Crystal record: HfZrSe10 (Amm2)

This crystal was derived from ZrSe5 (Cmcm; itself a constructed crystal) by replacing 50% of the Zr by Hf in an ordered pattern.

Our DFT code relaxed the cell in r2SCAN+D3(BJ), with our DFT code's soft PAW datasets, plane waves to 500 eV, Gaussian smearing of 0.02 eV. A copy was also relaxed with rVV10 (our DFT code), r2SCAN+D3(BJ)-ATM+SOC (our DFT code) and the machine-learned potential SevenNet-l3i5+D3(BJ).

Computing times, on virtual CPUs of a shared Intel Xeon server
Method | k-points | One run
r2SCAN+D3(BJ) (our DFT code) | 7×7×2 | 3.2 min on 2 CPUs
r2SCAN+D3(BJ) (GPAW) | 7×7×2 | not given
rVV10 (our DFT code) | 7×7×2 | 3.8 min on 1 CPU
r2SCAN+D3(BJ)-ATM+SOC (our DFT code) | 7×7×2 | 4 min on 6 CPUs
r2SCAN0 (our DFT code) | 4×4×1 | 3 min on 2 CPUs
HSE06+D3(BJ) (our DFT code) | 5×5×2 | 4 min on 4 CPUs
SevenNet-l3i5+D3(BJ) | n/a | under 1 s on 1 CPU
One run is the wall time to compute the 12-atom cell from scratch, at fixed geometry with those k-points, plus any analysis of its bands, orbitals and charges, which differs between methods. Semilocal runs correct the energies, forces and stresses of HSE06+D3(BJ) (our DFT code) for a coarse k-mesh, and a single run's time leaves them out.

data_HfZrSe10
_symmetry_space_group_name_H-M 'Amm2'
_symmetry_Int_Tables_number 38
_cell_length_a 12.336
_cell_length_b 3.692
_cell_length_c 13.755
_cell_angle_alpha 90
_cell_angle_beta 90
_cell_angle_gamma 90
loop_
_atom_site_label
_atom_site_fract_x
_atom_site_fract_y
_atom_site_fract_z
Se1 0.5 0 0.8219
Se2 0 0 0.1768
Se3 0.3105 0 0.2819
Se4 0.1908 0 0.7169
Se5 0.0959 0 0.441
Se6 0.4038 0 0.5609
Hf1 0.5 0 0.1769
Zr1 0 0 0.8231

Hf has 8 Se at 2.71 to 2.75 Å; Zr has 8 Se at 2.73 to 2.77 Å.

At 0 K, rVV10 finds almost no stiffness against one strain.

Property | r2SCAN+D3(BJ) | rVV10 | r2SCAN+D3(BJ)-ATM+SOC | SevenNet-l3i5+D3(BJ)
Band gap (eV) | 0.00 | 0.00 | 0.14 | n/a
Formation energy (eV/atom) | −0.773 | −0.629 | −0.773 | −0.634
Volume per atom (Å³) | 26.11 | 26.99 | 26.33 | 25.51
Bulk modulus (GPa) | n/a | n/a | n/a | 27

It has no band gap in r2SCAN+D3(BJ).